Relaxed structures: Pm-3m BaZrO3(100) on P-4m2 InGaAs2(001) [zincblende (100)]

2 cells of BaZrO3(100) on 2 of InGaAs2(001), with [01-1] along [110]; the film is strained by −1.6% and −1.6% in the plane and +1.0% along its normal. The learned potential PET-MAD placed the film on the substrate, for up to three pairs of terminations. DFT then relaxed up to 6 Å on each side of the interface, with the rest of the substrate held and the rest of the film rigid, and the same atoms of each slab alone.

The interface (16 As, 10 Ba, 8 Ga, 8 In, 30 O and 10 Zr atoms), relaxed in r2SCAN+rVV10:
82
Lattice="4.1287 4.1287 0 -4.1287 4.1287 0 0 0 56" pbc="T T F"
As -2.066 3.893 6.538
As 2.061 4.356 6.536
Ga -2.064 6.188 6.505
In -0.003 4.122 8.228
In -0.003 8.253 8.225
As -0.003 2.058 9.846
As 0.005 6.189 9.846
Ga -2.064 2.064 11.199
Ga 2.064 2.064 11.199
As -2.064 4.129 12.562
As 2.064 4.129 12.562
In 0 0 14.164
In 0 4.129 14.164
As 0 2.064 15.765
As 0 6.193 15.765
Ga -2.064 2.064 17.128
Ga 2.064 2.064 17.128
As -2.064 4.129 18.491
As 2.064 4.129 18.491
In 0 0 20.093
In 0 4.129 20.093
As 0 2.064 21.695
As 0 6.193 21.695
Ga -2.064 2.064 23.057
Ga 2.064 2.064 23.057
As -2.064 4.122 24.41
As 2.065 4.135 24.411
In -4.127 4.127 26.008
In 0 4.128 26.008
As 0.225 2.063 27.623
As -0.223 6.192 27.623
Ga 2.065 6.188 28.262
O 2.066 6.184 30.15
Zr 0.075 2.065 30.554
Zr -0.073 6.194 30.554
O -4.117 4.13 30.68
O -0.008 4.13 30.68
O 2.066 2.076 30.808
O -0.184 2.066 32.597
Ba -2.063 4.117 32.595
Ba 2.065 4.139 32.598
O 0.186 6.195 32.597
O -2.063 6.109 34.62
Zr -0.011 2.068 34.725
O 0.096 4.133 34.737
O 4.036 4.133 34.737
Zr 0.013 6.197 34.725
O -2.063 2.167 34.806
O 0.001 2.07 36.831
Ba -2.063 4.134 36.831
Ba 2.065 4.134 36.831
O 0.001 6.199 36.831
O 0.001 0.005 38.949
O -2.063 2.07 38.949
Zr 0.001 2.07 38.949
O 2.065 2.07 38.949
O 0.001 4.134 38.949
Zr 0.001 6.199 38.949
O 0.001 2.07 41.067
Ba -2.063 4.134 41.067
Ba 2.065 4.134 41.067
O 0.001 6.199 41.067
O 0.001 0.005 43.185
O -2.063 2.07 43.185
Zr 0.001 2.07 43.185
O 2.065 2.07 43.185
O 0.001 4.134 43.185
Zr 0.001 6.199 43.185
O 0.001 2.069 45.291
Ba -2.064 4.133 45.273
Ba 2.065 4.133 45.273
O 0.002 6.198 45.291
O 2.062 2.062 47.432
O -0.005 4.131 47.432
O 4.124 4.131 47.432
O 2.062 6.19 47.432
Zr 0 2.068 47.454
Zr 0 6.197 47.454
Ba -2.059 4.135 49.391
Ba 2.07 4.135 49.391
O -0.006 2.065 49.513
O -0.006 6.194 49.513

The strained slab of Pm-3m BaZrO3(100) alone (10 Ba, 30 O and 10 Zr atoms), relaxed in r2SCAN+rVV10:
50
Lattice="4.1287 4.1287 0 -4.1287 4.1287 0 0 0 32" pbc="T T F"
O -2.06 2.091 6.524
O 0.03 4.132 6.525
O 4.109 4.133 6.518
O -2.061 6.171 6.527
Zr 0.001 2.069 6.562
Zr 0.001 6.199 6.562
Ba -2.061 4.136 8.495
Ba 2.065 4.133 8.495
O 0.002 2.066 8.569
O 0.004 6.2 8.568
Zr 0.001 2.07 10.701
O 2.067 2.267 10.691
O -3.928 4.135 10.696
O -0.194 4.135 10.69
O 2.066 6 10.693
Zr 0.002 6.2 10.704
O 0.001 2.071 12.8
Ba -2.063 4.135 12.8
Ba 2.066 4.135 12.8
O 0.001 6.199 12.8
O 0.001 0.006 14.918
O -2.063 2.071 14.918
Zr 0.001 2.071 14.918
O 2.066 2.071 14.918
O 0.001 4.135 14.918
Zr 0.001 6.199 14.918
O 0.001 2.071 17.036
Ba -2.063 4.135 17.036
Ba 2.066 4.135 17.036
O 0.001 6.199 17.036
O 0.001 0.006 19.154
O -2.063 2.071 19.154
Zr 0.001 2.071 19.154
O 2.066 2.071 19.154
O 0.001 4.135 19.154
Zr 0.001 6.199 19.154
Ba -2.063 4.134 21.242
Ba 2.065 4.134 21.242
O 0.002 2.07 21.26
O 0.002 6.199 21.26
Zr 0 2.069 23.423
O 2.063 2.063 23.401
O -0.004 4.132 23.401
O 4.124 4.132 23.401
Zr 0 6.198 23.423
O 2.063 6.191 23.401
Ba -2.058 4.136 25.36
Ba 2.07 4.136 25.36
O -0.006 2.066 25.482
O -0.006 6.195 25.482

The interface (16 As, 10 Ba, 8 Ga, 8 In, 30 O and 10 Zr atoms), relaxed in r2SCAN+rVV10:
82
Lattice="4.1287 4.1287 0 -4.1287 4.1287 0 0 0 56" pbc="T T F"
Ga -2.064 6.188 6.54
As -2.066 3.893 6.573
As 2.061 4.356 6.571
In -0.003 4.122 8.263
In -0.003 8.253 8.26
As -0.003 2.058 9.881
As 0.005 6.189 9.881
Ga -2.064 2.064 11.234
Ga 2.064 2.064 11.234
As -2.064 4.129 12.597
As 2.064 4.129 12.597
In 0 0 14.199
In 0 4.129 14.199
As 0 2.064 15.8
As 0 6.193 15.8
Ga -2.064 2.064 17.163
Ga 2.064 2.064 17.163
As -2.064 4.129 18.526
As 2.064 4.129 18.526
In 0 0 20.128
In 0 4.129 20.128
As 0 2.064 21.729
As 0 6.193 21.729
Ga -2.064 2.064 23.092
Ga 2.064 2.064 23.092
As -2.064 4.13 24.448
As 2.066 4.127 24.444
In -0.002 0.004 26.039
In 0.004 4.131 26.038
As 0.201 2.066 27.702
As -0.195 6.194 27.701
Ga -2.062 2.084 28.43
O -2.057 2.103 30.342
Ba 4.09 4.148 30.508
Ba 0.012 4.16 30.518
O 2.044 2.333 30.603
O -2.327 4.197 32.507
Zr -2.066 2.141 32.63
Zr 2.059 2.145 32.554
O -0.022 2.421 32.625
O 2.341 4.244 32.647
O 0.018 6.009 32.583
Ba 0.004 0.094 34.742
O 2.068 2.147 34.744
O -2.079 2.192 34.706
Ba 0.006 4.222 34.746
Zr -2.063 2.163 36.843
O 0.001 2.163 36.843
Zr 2.066 2.163 36.843
O -2.063 4.227 36.843
O 2.066 4.227 36.843
O 0.001 6.292 36.843
Ba 0.001 0.099 38.961
O -2.063 2.163 38.961
O 2.066 2.163 38.961
Ba 0.001 4.227 38.961
Zr -2.063 2.163 41.079
O 0.001 2.163 41.079
Zr 2.066 2.163 41.079
O -2.063 4.227 41.079
O 2.066 4.227 41.079
O 0.001 6.292 41.079
Ba 0.001 0.099 43.198
O -2.063 2.163 43.198
O 2.066 2.163 43.198
Ba 0.001 4.227 43.198
Zr -2.065 2.162 45.293
O 0.002 2.162 45.301
Zr 2.064 2.162 45.293
O -2.058 4.227 45.299
O 2.071 4.227 45.299
O 0.003 6.291 45.301
O -2.061 2.161 47.426
O 2.068 2.161 47.426
Ba -0.001 0.097 47.49
Ba -0.001 4.226 47.49
Zr -2.065 2.161 49.43
Zr 2.064 2.161 49.43
O 0.004 2.158 49.468
O -2.058 4.224 49.464
O 2.071 4.224 49.464
O 0.004 6.287 49.468

The strained slab of Pm-3m BaZrO3(100) alone (10 Ba, 30 O and 10 Zr atoms), relaxed in r2SCAN+rVV10:
50
Lattice="4.1287 4.1287 0 -4.1287 4.1287 0 0 0 32" pbc="T T F"
O -2.083 2.154 6.522
O 2.089 2.158 6.522
Ba 0 0.1 6.594
Ba 0.001 4.243 6.593
Zr -2.063 2.163 8.579
Zr 2.067 2.163 8.579
O 0.002 2.484 8.589
O -2.386 4.225 8.602
O 2.392 4.225 8.604
O 0.002 5.963 8.615
O -2.058 2.162 10.737
O 2.062 2.161 10.736
Ba 0.002 0.097 10.78
Ba 0.002 4.224 10.78
Zr -2.063 2.161 12.856
O 0.002 2.161 12.856
Zr 2.066 2.161 12.856
O -2.063 4.226 12.856
O 2.066 4.226 12.856
O 0.002 6.29 12.856
Ba 0.002 0.097 14.974
O -2.063 2.161 14.974
O 2.066 2.161 14.974
Ba 0.002 4.226 14.974
Zr -2.063 2.161 17.093
O 0.002 2.161 17.093
Zr 2.066 2.161 17.093
O -2.063 4.226 17.093
O 2.066 4.226 17.093
O 0.002 6.29 17.093
Ba 0.002 0.097 19.211
O -2.063 2.161 19.211
O 2.066 2.161 19.211
Ba 0.002 4.226 19.211
Zr -2.064 2.161 21.307
O 0.003 2.16 21.315
Zr 2.064 2.16 21.307
O -2.058 4.225 21.312
O 2.071 4.225 21.312
O 0.003 6.289 21.315
O -2.061 2.159 23.439
O 2.068 2.159 23.439
Ba 0 0.096 23.503
Ba 0 4.224 23.503
Zr -2.065 2.159 25.444
Zr 2.064 2.159 25.444
O 0.005 2.157 25.482
O -2.058 4.223 25.477
O 2.071 4.223 25.477
O 0.005 6.285 25.482

The interface (16 As, 10 Ba, 8 Ga, 8 In, 30 O and 10 Zr atoms), relaxed in r2SCAN+rVV10:
82
Lattice="4.1287 4.1287 0 -4.1287 4.1287 0 0 0 56" pbc="T T F"
In 0 0.005 6.565
As 0.001 2.473 6.814
As 0.002 5.793 6.816
Ga -2.065 2.064 8.265
Ga 2.063 2.063 8.265
As -2.076 4.127 9.663
As 2.077 4.128 9.661
In 0 0 11.26
In 0 4.129 11.26
As 0 2.064 12.862
As 0 6.193 12.862
Ga -2.064 2.064 14.224
Ga 2.064 2.064 14.224
As -2.064 4.129 15.587
As 2.064 4.129 15.587
In 0 0 17.189
In 0 4.129 17.189
As 0 2.064 18.791
As 0 6.193 18.791
Ga -2.064 2.064 20.153
Ga 2.064 2.064 20.153
As -2.064 4.129 21.516
As 2.064 4.129 21.516
In 0 0 23.118
In 0 4.129 23.118
As 0 2.083 24.71
As 0 6.175 24.71
Ga -2.065 2.065 26.088
Ga 2.064 2.065 26.088
As -2.446 4.13 27.494
As 2.445 4.13 27.495
In -0.001 4.131 28.097
O -0.001 4.165 30.243
Zr -2.135 4.15 30.521
Zr 2.133 4.15 30.521
O -2.049 2.084 30.593
O 2.047 2.084 30.594
O -0.001 0.004 30.767
Ba -0.001 2.104 32.542
Ba -0.001 6.197 32.544
O -1.916 4.148 32.56
O 1.913 4.149 32.56
O -0.001 0.128 34.604
Zr -2.057 4.147 34.688
Zr 2.055 4.147 34.688
O -1.95 6.211 34.696
O 1.947 6.211 34.696
O -0.001 4.026 34.755
Ba -0.001 2.081 36.793
O -2.066 4.146 36.793
O 2.063 4.146 36.793
Ba -0.001 6.21 36.793
O -0.001 0.017 38.911
O -2.066 2.081 38.911
O 2.063 2.081 38.911
Zr -2.066 4.146 38.911
O -0.001 4.146 38.911
Zr 2.063 4.146 38.911
Ba -0.001 2.081 41.03
O -2.066 4.146 41.03
O 2.063 4.146 41.03
Ba -0.001 6.21 41.03
O -0.001 0.017 43.148
O -2.066 2.081 43.148
O 2.063 2.081 43.148
Zr -2.066 4.146 43.148
O -0.001 4.146 43.148
Zr 2.063 4.146 43.148
Ba -0.002 2.08 45.235
Ba -0.002 6.209 45.235
O -2.065 4.145 45.254
O 2.063 4.145 45.254
O -0.004 0.009 47.394
O -2.071 2.078 47.394
O 2.057 2.078 47.394
Zr -2.067 4.144 47.416
O -0.004 4.137 47.394
Zr 2.062 4.144 47.416
Ba 0.003 2.082 49.353
Ba 0.003 6.211 49.353
O -2.073 4.141 49.476
O 2.056 4.141 49.476
